Relaxed structures: Pnma Ni3B(010) on R-3m CuAlO2(01-12)

3 cells of Ni3B(010) on 4 of CuAlO2(01-12), with [101] along [20-2-1]; the film is strained by +2.8% and −2.8% in the plane and +0.3% along its normal. The learned potential PET-MAD placed the film on the substrate, for up to three pairs of terminations. DFT then relaxed up to 6 Å on each side of the interface, with the rest of the substrate held and the rest of the film rigid, and the same atoms of each slab alone.

The interface (32 Al, 24 B, 32 Cu, 72 Ni and 64 O atoms), relaxed in r2SCAN+rVV10:
224
Lattice="2.8343 5.8806 0 -8.5029 5.8806 0 0 0 44.8" pbc="T T F"
O -1.418 2.818 6.772
O -7.087 8.699 6.772
O -4.253 8.699 6.772
O -1.418 8.699 6.772
Cu -1.417 1.032 7.261
Al -2.835 3.791 7.337
Al -0.001 3.791 7.337
Cu -7.086 6.912 7.261
Cu -4.251 6.912 7.261
Cu -1.417 6.912 7.261
Al -5.669 9.671 7.337
Al -2.835 9.671 7.337
O -7.087 5.087 7.682
O -4.252 5.087 7.682
O -1.418 5.087 7.682
O 1.416 5.087 7.682
O -2.835 3.541 9.17
O -0.001 3.541 9.17
O -5.67 9.421 9.17
O -2.835 9.421 9.17
Cu 0.001 1.752 9.642
Al -4.253 4.711 9.612
Al -1.418 4.711 9.612
Al 1.416 4.711 9.612
Cu -5.668 7.633 9.642
Cu -2.833 7.633 9.642
Cu 0.001 7.633 9.642
Al -4.253 10.591 9.612
O -5.669 5.853 10.12
O -2.835 5.853 10.12
O 0 5.853 10.12
O -5.669 11.734 10.12
O -4.252 4.255 11.468
O -1.417 4.255 11.468
O 1.417 4.255 11.468
O -4.252 10.135 11.468
Cu -1.417 2.466 11.978
Al -5.669 5.406 11.978
Al -2.834 5.406 11.978
Al 0 5.406 11.978
Cu -7.086 8.346 11.978
Cu -4.252 8.346 11.978
Cu -1.417 8.346 11.978
Al -5.669 11.286 11.978
O -7.086 6.558 12.496
O -4.252 6.558 12.496
O -1.417 6.558 12.496
O 1.417 6.558 12.496
O -5.669 4.937 13.817
O -2.834 4.937 13.817
O 0 4.937 13.817
O -5.669 10.818 13.817
Cu -2.834 3.148 14.335
Cu 0 3.148 14.335
Al -7.086 6.089 14.335
Al -4.252 6.089 14.335
Al -1.417 6.089 14.335
Al 1.417 6.089 14.335
Cu -5.669 9.029 14.335
Cu -2.834 9.029 14.335
O 0 1.36 14.853
O -5.669 7.241 14.853
O -2.834 7.241 14.853
O 0 7.241 14.853
O -7.086 5.62 16.175
O -4.252 5.62 16.175
O -1.417 5.62 16.175
O 1.417 5.62 16.175
Al 0 0.891 16.693
Cu -4.252 3.831 16.693
Cu -1.417 3.832 16.693
Cu 1.417 3.832 16.693
Al -5.669 6.772 16.693
Al -2.834 6.772 16.693
Al 0 6.772 16.693
Cu -4.252 9.712 16.693
O -1.417 2.043 17.211
O -7.086 7.924 17.211
O -4.252 7.924 17.211
O -1.417 7.924 17.211
O 0 0.422 18.532
O -5.669 6.303 18.532
O -2.834 6.303 18.532
O 0 6.303 18.532
Al -1.417 1.574 19.05
Cu -5.669 4.515 19.05
Cu -2.834 4.515 19.05
Cu 0 4.515 19.05
Al -7.086 7.455 19.05
Al -4.252 7.455 19.05
Al -1.417 7.455 19.05
Cu -5.669 10.395 19.05
O -2.833 8.607 19.547
O -2.825 2.727 19.555
O -0.001 2.728 19.575
O -5.677 8.607 19.578
O -1.416 1.11 20.916
O -7.095 6.993 20.915
O -4.251 7 20.889
O -1.405 7.001 20.888
Cu -7.11 5.203 21.337
Cu -4.223 5.215 21.325
Al -2.825 2.275 21.388
Al 0.006 2.265 21.428
Cu -1.406 5.221 21.387
Cu 1.408 5.202 21.428
Al -2.838 8.153 21.374
Al -5.676 8.123 21.452
O -4.246 3.444 21.831
O -1.411 3.434 21.889
O -4.252 9.322 21.866
O 1.407 3.418 21.954
O -2.808 7.727 23.207
O -0.036 1.856 23.341
O -5.634 7.718 23.308
O -0.011 7.774 23.29
Al -4.271 3.094 23.64
Al -1.433 3.1 23.724
Cu -2.823 5.96 23.715
Al -4.24 8.966 23.685
Al 1.417 3.028 23.827
Cu 0.041 5.975 23.777
Cu -0.068 0.104 24.055
O -5.651 4.069 24.247
O -2.873 4.168 24.18
O -0.053 4.171 24.277
O -5.661 10.002 24.286
Cu -5.19 6.622 25.006
Ni -3.413 4.894 25.942
Ni -0.669 5.09 25.972
Ni 1.268 6.868 25.962
Ni -7.418 7.198 25.962
Ni -5.402 9.02 26.009
Ni -2.724 9.266 26.017
Ni -3.735 7.242 27.049
Ni -0.93 7.344 27.047
Ni -5.657 5.485 27.142
B -2.214 5.856 27.138
B -5.806 7.424 27.086
B -0.364 1.949 27.173
Ni -1.882 3.293 27.152
B -3.918 3.394 27.178
Ni 0.941 3.445 27.153
B 0.825 5.396 27.209
Ni -5.659 11.253 27.181
B -4.16 9.903 27.279
Ni -3.524 4.952 28.353
Ni -0.786 5.197 28.375
Ni 1.187 6.927 28.41
Ni -7.348 7.176 28.39
Ni -5.402 8.867 28.41
Ni -2.682 9.105 28.369
Ni -3.239 2.707 29.177
Ni -0.464 2.951 29.188
Ni 1.49 4.67 29.193
Ni -7.075 4.928 29.191
Ni -5.077 6.643 29.19
Ni -2.371 6.878 29.158
Ni -0.208 0.618 30.42
B -1.726 2.026 30.418
Ni -4.927 4.474 30.408
Ni -2.112 4.538 30.412
B -0.086 4.49 30.421
B -3.607 5.95 30.417
Ni -0.23 6.448 30.421
B -6.674 6.456 30.415
Ni -6.827 8.41 30.427
B -1.962 8.393 30.421
Ni -3.986 8.468 30.433
B -5.503 9.876 30.418
Ni -3.214 2.713 31.644
Ni 1.51 4.674 31.644
Ni -5.103 6.634 31.644
Ni -0.466 2.962 31.654
Ni -7.079 4.923 31.654
Ni -2.355 6.883 31.654
Ni -3.519 4.962 32.456
Ni -0.77 5.21 32.465
Ni 1.205 6.923 32.456
Ni -7.383 7.17 32.465
Ni -5.408 8.883 32.456
Ni -2.66 9.13 32.465
B -0.375 1.976 33.689
B -3.909 3.433 33.688
Ni -1.888 3.381 33.674
Ni 0.954 3.436 33.672
Ni -5.66 5.396 33.672
B 0.815 5.393 33.688
B -2.264 5.897 33.689
Ni -3.778 7.301 33.674
B -5.799 7.353 33.688
Ni -0.936 7.356 33.672
B -4.154 9.817 33.689
Ni -5.668 11.222 33.674
Ni -3.525 4.962 34.927
Ni -0.767 5.21 34.918
Ni 1.199 6.922 34.927
Ni -7.38 7.17 34.918
Ni -5.414 8.882 34.927
Ni -2.657 9.131 34.918
Ni -3.213 2.722 35.688
Ni -0.459 2.96 35.675
Ni 1.51 4.682 35.688
Ni -7.073 4.92 35.675
Ni -5.103 6.642 35.688
Ni -2.349 6.881 35.675
B -1.743 2.029 36.906
B -0.072 4.48 36.916
B -3.632 5.949 36.906
B -6.686 6.44 36.916
B -1.962 8.401 36.916
B -5.522 9.869 36.906
Ni -0.218 0.674 36.97
Ni -4.937 4.458 37.016
Ni -2.107 4.594 36.97
Ni -0.213 6.418 37.016
Ni -6.826 8.378 37.016
Ni -3.997 8.514 36.97
Ni -3.201 2.728 38.065
Ni -0.519 2.992 38.076
Ni 1.523 4.688 38.065
Ni -7.132 4.952 38.076
Ni -5.091 6.648 38.065
Ni -2.409 6.912 38.076

The strained slab of Pnma Ni3B(010) alone (24 B and 72 Ni atoms), relaxed in r2SCAN+rVV10:
96
Lattice="2.8343 5.8806 0 -8.5029 5.8806 0 0 0 25.6" pbc="T T F"
Ni -3.442 4.937 6.753
Ni -0.772 5.187 6.765
Ni 1.276 6.894 6.751
Ni -7.38 7.145 6.763
Ni -5.335 8.86 6.752
Ni -2.658 9.109 6.765
Ni 0.973 3.461 7.832
Ni -5.637 5.424 7.833
Ni -0.915 7.384 7.833
B -0.339 1.977 7.919
Ni -1.86 3.327 7.879
B -3.898 3.443 7.908
B 0.823 5.4 7.909
B -2.23 5.906 7.923
Ni -3.752 7.254 7.88
B -5.788 7.364 7.908
B -4.118 9.825 7.922
Ni -5.642 11.173 7.881
Ni -3.505 4.955 9.165
Ni -0.762 5.21 9.153
Ni 1.218 6.914 9.165
Ni -7.373 7.171 9.153
Ni -5.395 8.876 9.165
Ni -2.649 9.132 9.153
Ni -3.211 2.705 9.929
Ni -0.46 2.963 9.921
Ni 1.51 4.664 9.928
Ni -7.072 4.924 9.92
Ni -5.102 6.626 9.929
Ni -2.349 6.885 9.92
Ni -0.206 0.615 11.175
B -1.714 2.03 11.163
Ni -4.933 4.486 11.174
Ni -2.096 4.536 11.175
B -0.067 4.486 11.166
B -3.604 5.952 11.163
B -6.68 6.447 11.166
Ni -0.21 6.445 11.174
Ni -6.823 8.406 11.174
B -1.956 8.407 11.166
Ni -3.985 8.457 11.175
B -5.493 9.873 11.162
Ni -3.206 2.712 12.392
Ni -0.458 2.962 12.402
Ni 1.518 4.673 12.392
Ni -7.072 4.922 12.402
Ni -5.096 6.633 12.392
Ni -2.348 6.882 12.402
Ni -3.511 4.961 13.203
Ni -0.763 5.209 13.213
Ni 1.212 6.922 13.203
Ni -7.376 7.169 13.213
Ni -5.401 8.882 13.203
Ni -2.652 9.129 13.213
B -0.367 1.975 14.436
B -3.902 3.432 14.435
Ni -1.881 3.38 14.422
Ni 0.961 3.435 14.419
Ni -5.652 5.395 14.419
B 0.822 5.392 14.435
B -2.257 5.896 14.436
Ni -3.771 7.3 14.422
B -5.791 7.352 14.435
Ni -0.928 7.355 14.419
B -4.146 9.816 14.436
Ni -5.66 11.221 14.422
Ni -3.518 4.961 15.674
Ni -0.76 5.209 15.665
Ni 1.206 6.921 15.674
Ni -7.373 7.17 15.665
Ni -5.407 8.881 15.674
Ni -2.649 9.13 15.665
Ni -3.206 2.721 16.435
Ni -0.452 2.959 16.422
Ni 1.518 4.681 16.435
Ni -7.065 4.919 16.422
Ni -5.096 6.641 16.435
Ni -2.341 6.88 16.422
Ni -0.211 0.673 17.718
B -1.735 2.028 17.653
B -0.065 4.479 17.663
Ni -2.1 4.593 17.718
B -3.625 5.948 17.653
B -6.678 6.439 17.663
B -1.954 8.4 17.663
Ni -3.99 8.514 17.718
B -5.514 9.868 17.653
Ni -4.929 4.457 17.763
Ni -0.206 6.417 17.763
Ni -6.819 8.377 17.763
Ni -3.194 2.727 18.812
Ni -0.512 2.991 18.823
Ni 1.53 4.687 18.812
Ni -7.125 4.951 18.823
Ni -5.083 6.647 18.812
Ni -2.401 6.911 18.823

The interface (32 Al, 24 B, 32 Cu, 72 Ni and 64 O atoms), relaxed in r2SCAN+rVV10:
224
Lattice="2.8343 5.8806 0 -8.5029 5.8806 0 0 0 44.8" pbc="T T F"
O -1.418 2.818 6.937
O -7.087 8.699 6.937
O -4.253 8.699 6.937
O -1.418 8.699 6.937
Cu -1.417 1.032 7.425
Cu -7.086 6.912 7.425
Cu -4.251 6.912 7.425
Cu -1.417 6.912 7.425
Al -2.835 3.791 7.502
Al -0.001 3.791 7.502
Al -5.669 9.671 7.502
Al -2.835 9.671 7.502
O -7.087 5.087 7.846
O -4.252 5.087 7.846
O -1.418 5.087 7.846
O 1.416 5.087 7.846
O -2.835 3.541 9.335
O -0.001 3.541 9.335
O -5.67 9.421 9.335
O -2.835 9.421 9.335
Cu 0.001 1.752 9.806
Al -4.253 4.711 9.776
Al -1.418 4.711 9.776
Al 1.416 4.711 9.776
Cu -5.668 7.633 9.806
Cu -2.833 7.633 9.806
Cu 0.001 7.633 9.806
Al -4.253 10.591 9.776
O -5.669 5.853 10.284
O -2.835 5.853 10.284
O 0 5.853 10.284
O -5.669 11.734 10.284
O -4.252 4.255 11.632
O -1.417 4.255 11.632
O 1.417 4.255 11.632
O -4.252 10.135 11.632
Cu -1.417 2.466 12.142
Al -5.669 5.406 12.142
Al -2.834 5.406 12.142
Al 0 5.406 12.142
Cu -7.086 8.346 12.142
Cu -4.252 8.346 12.142
Cu -1.417 8.346 12.142
Al -5.669 11.286 12.142
O -7.086 6.558 12.66
O -4.252 6.558 12.66
O -1.417 6.558 12.66
O 1.417 6.558 12.66
O -5.669 4.937 13.981
O -2.834 4.937 13.981
O 0 4.937 13.981
O -5.669 10.818 13.981
Cu -2.834 3.148 14.5
Cu 0 3.148 14.5
Al -7.086 6.089 14.5
Al -4.252 6.089 14.5
Al -1.417 6.089 14.5
Al 1.417 6.089 14.5
Cu -5.669 9.029 14.5
Cu -2.834 9.029 14.5
O 0 1.36 15.018
O -5.669 7.241 15.018
O -2.834 7.241 15.018
O 0 7.241 15.018
O -7.086 5.62 16.339
O -4.252 5.62 16.339
O -1.417 5.62 16.339
O 1.417 5.62 16.339
Al 0 0.891 16.857
Cu -4.252 3.831 16.857
Cu -1.417 3.832 16.857
Cu 1.417 3.832 16.857
Al -5.669 6.772 16.857
Al -2.834 6.772 16.857
Al 0 6.772 16.857
Cu -4.252 9.712 16.857
O -1.417 2.043 17.375
O -7.086 7.924 17.375
O -4.252 7.924 17.375
O -1.417 7.924 17.375
O 0 0.422 18.697
O -5.669 6.303 18.697
O -2.834 6.303 18.697
O 0 6.303 18.697
Al -1.417 1.574 19.215
Cu -5.669 4.515 19.215
Cu -2.834 4.515 19.215
Cu 0 4.515 19.215
Al -7.086 7.455 19.215
Al -4.252 7.455 19.215
Al -1.417 7.455 19.215
Cu -5.669 10.395 19.215
O -2.845 2.728 19.738
O 0 2.724 19.717
O -5.659 8.607 19.719
O -2.835 8.609 19.741
O -1.418 1.117 21.051
O -7.073 6.994 21.055
O -4.248 6.994 21.081
O -1.429 6.997 21.078
Cu -7.051 5.21 21.524
Cu -1.44 5.206 21.511
Cu 1.42 5.207 21.45
Al -2.841 2.249 21.595
Al 0.002 2.252 21.555
Cu -4.262 5.21 21.603
Al -2.835 8.148 21.601
Al -5.66 8.162 21.555
O -1.424 3.442 22.037
O 1.418 3.452 21.988
O -4.261 3.424 22.125
O -4.24 9.323 22.068
O 0.03 1.868 23.385
O 0.027 7.704 23.427
O -5.679 7.775 23.425
O -2.868 7.723 23.513
Al -1.393 3.045 23.848
Al 1.4 3.133 23.806
Al -4.298 8.984 23.92
Al -4.256 2.987 23.976
Cu -5.623 5.992 23.964
Cu -2.877 5.944 24.239
O -5.723 10.088 24.323
O -0.017 4.119 24.427
O -5.7 4.168 24.444
O -2.823 4.04 24.534
Cu 0.249 6.301 24.839
Cu -8.143 6.468 24.835
Ni -2.636 2.748 26.129
Ni 0.139 3.116 26.115
Ni 2.247 4.671 26.083
Ni -6.377 5.014 26.11
Ni -4.421 6.715 26.141
Ni -1.718 6.984 26.215
Ni -1.003 1.085 26.83
Ni -2.861 5.023 26.841
Ni -6.764 7.276 26.787
Ni -0.123 5.281 26.932
Ni -4.739 8.935 26.868
Ni -2.046 9.196 26.898
B 0.263 2.046 28.024
B -5.191 7.429 28.043
Ni -1.256 3.446 28.122
B -3.288 3.506 28.071
Ni 1.603 3.505 28.096
Ni -5.01 5.467 28.107
B 1.477 5.464 28.084
B -1.623 5.957 28.096
Ni -3.157 7.356 28.115
Ni -0.266 7.426 28.113
B -3.508 9.884 28.096
Ni -4.991 11.285 28.06
Ni -0.957 1.11 29.32
Ni -2.877 5.017 29.334
Ni -0.114 5.276 29.349
Ni -6.746 7.244 29.298
Ni -4.757 8.934 29.345
Ni -2.021 9.196 29.337
Ni -2.576 2.772 30.142
Ni 0.179 3.031 30.13
Ni 2.158 4.744 30.128
Ni -6.457 5.002 30.119
Ni -4.474 6.696 30.143
Ni -1.721 6.951 30.125
B -1.083 2.095 31.363
Ni -4.302 4.552 31.364
Ni -1.463 4.613 31.364
B 0.558 4.561 31.364
B -2.973 6.015 31.363
B -6.055 6.521 31.364
Ni 0.422 6.513 31.364
Ni -8.076 6.573 31.364
Ni -6.191 8.473 31.364
Ni -3.352 8.534 31.364
B -1.331 8.481 31.364
B -4.862 9.936 31.363
Ni -2.581 2.787 32.592
Ni 0.167 3.036 32.602
Ni 2.143 4.747 32.592
Ni -6.447 4.996 32.602
Ni -4.471 6.707 32.592
Ni -1.723 6.956 32.602
Ni -0.997 1.115 33.403
Ni -2.887 5.035 33.403
Ni -0.138 5.283 33.413
Ni -6.751 7.243 33.413
Ni -4.776 8.956 33.403
Ni -2.027 9.203 33.413
B 0.26 2.055 34.622
B -3.268 3.499 34.615
B 1.456 5.459 34.615
B -1.629 5.975 34.622
B -5.158 7.419 34.615
B -3.519 9.896 34.622
Ni -1.253 3.439 34.653
Ni 1.58 3.515 34.655
Ni -5.033 5.476 34.655
Ni -3.143 7.359 34.653
Ni -0.309 7.436 34.655
Ni -5.032 11.28 34.653
Ni -0.99 1.122 35.843
Ni -2.88 5.043 35.843
Ni -0.113 5.266 35.836
Ni -6.726 7.226 35.836
Ni -4.769 8.963 35.843
Ni -2.002 9.186 35.836
Ni -2.564 2.808 36.785
Ni 0.22 3.017 36.762
Ni 2.16 4.768 36.785
Ni -6.394 4.977 36.762
Ni -4.453 6.729 36.785
Ni -1.67 6.937 36.762
B -1.048 1.999 37.723
B 0.504 4.631 37.733
B -2.938 5.919 37.723
B -6.109 6.591 37.733
B -1.386 8.552 37.733
B -4.827 9.839 37.723
Ni -1.445 4.613 37.847
Ni -8.058 6.573 37.847
Ni -3.334 8.534 37.847
Ni -4.283 4.567 37.908
Ni 0.441 6.527 37.908
Ni -6.172 8.488 37.908

The strained slab of Pnma Ni3B(010) alone (24 B and 72 Ni atoms), relaxed in r2SCAN+rVV10:
96
Lattice="2.8343 5.8806 0 -8.5029 5.8806 0 0 0 25.6" pbc="T T F"
Ni -2.587 2.751 6.934
Ni 2.138 4.712 6.934
Ni -4.475 6.672 6.934
Ni 0.157 3.109 6.983
Ni -6.458 5.069 6.983
Ni -1.734 7.03 6.983
Ni -0.97 1.106 7.547
Ni -4.88 3.384 7.539
Ni -2.86 5.026 7.547
Ni -0.156 5.344 7.539
Ni -6.769 7.304 7.54
Ni -4.75 8.946 7.548
B 0.267 2.052 8.802
B -3.29 3.514 8.773
Ni -1.258 3.478 8.846
B 1.434 5.475 8.773
B -1.623 5.973 8.802
B -5.179 7.434 8.774
Ni -3.148 7.399 8.847
B -3.512 9.893 8.802
Ni -5.037 11.319 8.847
Ni 1.637 3.498 8.869
Ni -4.976 5.457 8.868
Ni -0.252 7.417 8.869
Ni -0.115 5.275 10.05
Ni -0.971 1.11 10.065
Ni -2.861 5.03 10.065
Ni -6.728 7.236 10.05
Ni -4.751 8.951 10.066
Ni -2.004 9.196 10.05
Ni -2.567 2.79 10.875
Ni 0.178 3.037 10.858
Ni 2.157 4.751 10.876
Ni -6.435 4.997 10.858
Ni -4.457 6.711 10.875
Ni -1.711 6.957 10.858
B -1.074 2.1 12.093
Ni -4.293 4.558 12.094
Ni -1.453 4.619 12.094
B 0.568 4.566 12.094
B -2.964 6.021 12.093
B -6.046 6.527 12.094
Ni 0.431 6.518 12.094
Ni -8.067 6.579 12.094
Ni -6.182 8.478 12.094
Ni -3.343 8.539 12.094
B -1.322 8.487 12.094
B -4.853 9.941 12.093
Ni -2.572 2.792 13.322
Ni 0.176 3.041 13.332
Ni 2.152 4.752 13.322
Ni -6.438 5.001 13.332
Ni -4.462 6.713 13.322
Ni -1.714 6.962 13.332
Ni -0.988 1.121 14.133
Ni -2.877 5.041 14.133
Ni -0.129 5.288 14.143
Ni -6.742 7.248 14.143
Ni -4.767 8.961 14.133
Ni -2.018 9.209 14.143
B -3.259 3.504 15.345
B 1.465 5.465 15.345
B -5.148 7.425 15.345
B 0.269 2.06 15.352
Ni -1.244 3.444 15.383
Ni 1.589 3.521 15.385
Ni -5.024 5.481 15.385
B -1.62 5.981 15.352
Ni -3.134 7.365 15.383
Ni -0.3 7.441 15.385
B -3.51 9.901 15.352
Ni -5.023 11.285 15.383
Ni -0.981 1.128 16.573
Ni -2.871 5.048 16.573
Ni -0.103 5.271 16.566
Ni -6.717 7.231 16.566
Ni -4.76 8.968 16.573
Ni -1.993 9.192 16.566
Ni -2.555 2.813 17.515
Ni 0.229 3.022 17.492
Ni 2.169 4.774 17.515
Ni -6.385 4.982 17.492
Ni -4.444 6.734 17.515
Ni -1.661 6.942 17.492
B -1.039 2.004 18.453
B 0.513 4.637 18.463
B -2.929 5.924 18.453
B -6.1 6.597 18.463
B -1.376 8.557 18.463
B -4.818 9.845 18.453
Ni -4.274 4.573 18.638
Ni -1.435 4.619 18.577
Ni 0.45 6.533 18.638
Ni -8.049 6.579 18.577
Ni -6.163 8.493 18.638
Ni -3.325 8.539 18.577

The interface (32 Al, 24 B, 32 Cu, 72 Ni and 64 O atoms), relaxed in r2SCAN+rVV10:
224
Lattice="2.8343 5.8806 0 -8.5029 5.8806 0 0 0 44.8" pbc="T T F"
O -1.418 2.818 6.907
O -7.087 8.699 6.907
O -4.253 8.699 6.907
O -1.418 8.699 6.907
Cu -1.417 1.032 7.396
Cu -7.086 6.912 7.396
Cu -4.251 6.912 7.396
Cu -1.417 6.912 7.396
Al -2.835 3.791 7.472
Al -0.001 3.791 7.472
Al -5.669 9.671 7.472
Al -2.835 9.671 7.472
O -7.087 5.087 7.817
O -4.252 5.087 7.817
O -1.418 5.087 7.817
O 1.416 5.087 7.817
O -2.835 3.541 9.305
O -0.001 3.541 9.305
O -5.67 9.421 9.305
O -2.835 9.421 9.305
Al -4.253 4.711 9.747
Al -1.418 4.711 9.747
Al 1.416 4.711 9.747
Al -4.253 10.591 9.747
Cu 0.001 1.752 9.777
Cu -5.668 7.633 9.777
Cu -2.833 7.633 9.777
Cu 0.001 7.633 9.777
O -5.669 5.853 10.254
O -2.835 5.853 10.254
O 0 5.853 10.254
O -5.669 11.734 10.254
O -4.252 4.255 11.603
O -1.417 4.255 11.603
O 1.417 4.255 11.603
O -4.252 10.135 11.603
Cu -1.417 2.466 12.112
Al -5.669 5.406 12.112
Al -2.834 5.406 12.112
Al 0 5.406 12.112
Cu -7.086 8.346 12.112
Cu -4.252 8.346 12.112
Cu -1.417 8.346 12.112
Al -5.669 11.286 12.112
O -7.086 6.558 12.631
O -4.252 6.558 12.631
O -1.417 6.558 12.631
O 1.417 6.558 12.631
O -5.669 4.937 13.952
O -2.834 4.937 13.952
O 0 4.937 13.952
O -5.669 10.818 13.952
Cu -2.834 3.148 14.47
Cu 0 3.148 14.47
Al -7.086 6.089 14.47
Al -4.252 6.089 14.47
Al -1.417 6.089 14.47
Al 1.417 6.089 14.47
Cu -5.669 9.029 14.47
Cu -2.834 9.029 14.47
O 0 1.36 14.988
O -5.669 7.241 14.988
O -2.834 7.241 14.988
O 0 7.241 14.988
O -7.086 5.62 16.309
O -4.252 5.62 16.309
O -1.417 5.62 16.309
O 1.417 5.62 16.309
Al 0 0.891 16.828
Cu -4.252 3.831 16.828
Cu -1.417 3.832 16.828
Cu 1.417 3.832 16.828
Al -5.669 6.772 16.828
Al -2.834 6.772 16.828
Al 0 6.772 16.828
Cu -4.252 9.712 16.828
O -1.417 2.043 17.346
O -7.086 7.924 17.346
O -4.252 7.924 17.346
O -1.417 7.924 17.346
O 0 0.422 18.667
O -5.669 6.303 18.667
O -2.834 6.303 18.667
O 0 6.303 18.667
Al -1.417 1.574 19.185
Cu -5.669 4.515 19.185
Cu -2.834 4.515 19.185
Cu 0 4.515 19.185
Al -7.086 7.455 19.185
Al -4.252 7.455 19.185
Al -1.417 7.455 19.185
Cu -5.669 10.395 19.185
O -2.829 2.728 19.7
O -0.008 2.729 19.716
O -5.673 8.607 19.7
O -2.829 8.604 19.687
O -1.42 1.116 21.048
O -7.079 7.001 21.041
O -4.256 6.992 21.029
O -1.416 6.986 21.03
Cu -7.082 5.204 21.415
Al -2.834 2.271 21.531
Cu -4.228 5.208 21.489
Cu 1.389 5.206 21.509
Al -2.843 8.139 21.52
Al 0.007 2.25 21.579
Cu -1.419 5.211 21.587
Al -5.669 8.139 21.562
O -4.242 3.434 21.999
O 1.401 3.439 22.047
O -4.245 9.332 21.959
O -1.427 3.423 22.105
O 0.042 1.838 23.433
O -2.862 7.728 23.369
O -0.054 7.713 23.395
O -5.609 7.797 23.453
Al -4.324 3.019 23.8
Al -4.268 9.11 23.793
Al -1.419 2.884 23.916
Al 1.474 3.071 23.895
Cu -2.829 5.95 23.965
Cu -0.055 5.928 23.956
O -5.69 10.191 24.237
O -5.634 4.125 24.309
O -2.89 4.067 24.472
O -0.065 4.119 24.503
Cu 0.02 0.513 24.988
Cu -5.669 6.606 25.055
B -3.1 4.213 25.922
B -0.181 3.814 25.966
Ni -5.358 4.409 26.215
Ni -5.465 10.07 26.197
Ni -1.444 2.242 26.336
Ni -0.694 6.272 26.308
Ni -3.452 6.144 26.37
B 1.254 6.203 26.427
Ni -7.31 8.129 26.416
B -6.935 5.647 26.479
B -2.155 7.558 26.459
B -5.32 8.186 26.487
Ni -3.665 2.79 27.23
Ni -1.719 4.407 27.333
Ni 0.893 4.598 27.413
Ni -3.626 8.397 27.387
Ni 0.036 0.445 27.504
Ni -5.578 6.586 27.52
Ni -4.035 4.887 28.319
Ni -2.015 6.698 28.334
Ni 0.626 6.877 28.339
Ni -5.909 8.891 28.334
Ni -3.966 10.583 28.309
Ni -0.224 2.724 28.368
Ni -2.361 3.191 29.478
Ni -0.462 5.041 29.518
B -2.48 5.145 29.542
Ni 2.365 5.119 29.536
B -5.535 5.628 29.541
Ni -7.059 7.045 29.529
Ni -4.187 7.087 29.516
Ni -2.322 8.984 29.508
B -0.595 1.194 29.564
B 1.058 3.642 29.574
B -0.822 7.603 29.607
B -4.344 9.037 29.572
Ni -0.208 2.729 30.802
Ni -4.057 4.941 30.769
Ni -2.085 6.645 30.793
Ni 0.662 6.901 30.78
Ni -5.946 8.859 30.777
Ni -3.97 10.574 30.772
Ni 0.103 0.488 31.584
Ni -3.762 2.695 31.573
Ni -1.787 4.408 31.584
Ni 0.962 4.655 31.573
Ni -5.652 6.616 31.573
Ni -3.676 8.329 31.584
Ni -1.617 2.254 32.812
B -0.288 3.716 32.812
B -3.371 4.221 32.812
Ni -5.392 4.272 32.813
B -6.901 5.676 32.812
Ni -3.507 6.174 32.812
Ni -0.668 6.232 32.813
B 1.352 6.181 32.812
B -2.178 7.636 32.812
B -5.261 8.141 32.812
Ni -7.282 8.192 32.813
Ni -5.396 10.095 32.812
Ni 0.108 0.491 34.028
Ni -3.755 2.686 34.043
Ni -1.782 4.411 34.028
Ni 0.969 4.646 34.043
Ni -5.644 6.606 34.043
Ni -3.671 8.332 34.028
Ni -0.199 2.73 34.834
Ni -4.06 4.924 34.844
Ni -2.089 6.65 34.834
Ni 0.663 6.884 34.844
Ni -5.95 8.844 34.844
Ni -3.978 10.57 34.834
Ni -2.317 3.149 36.027
Ni -0.474 5.094 36.045
Ni 2.407 5.109 36.027
Ni -7.088 7.054 36.045
Ni -4.206 7.069 36.027
Ni -2.364 9.015 36.045
B -0.615 1.206 36.103
B 1.047 3.658 36.089
B -2.505 5.126 36.103
B -5.566 5.619 36.089
B -0.842 7.579 36.089
B -4.394 9.046 36.103
Ni -0.187 2.711 37.348
Ni -2.076 6.631 37.348
Ni -3.966 10.552 37.348
Ni -4.086 4.996 37.351
Ni 0.638 6.956 37.351
Ni -5.976 8.916 37.351
Ni 0.09 0.442 37.943
Ni -3.791 2.753 37.901
Ni -1.799 4.362 37.943
Ni 0.933 4.713 37.901
Ni -5.68 6.674 37.901
Ni -3.689 8.283 37.943
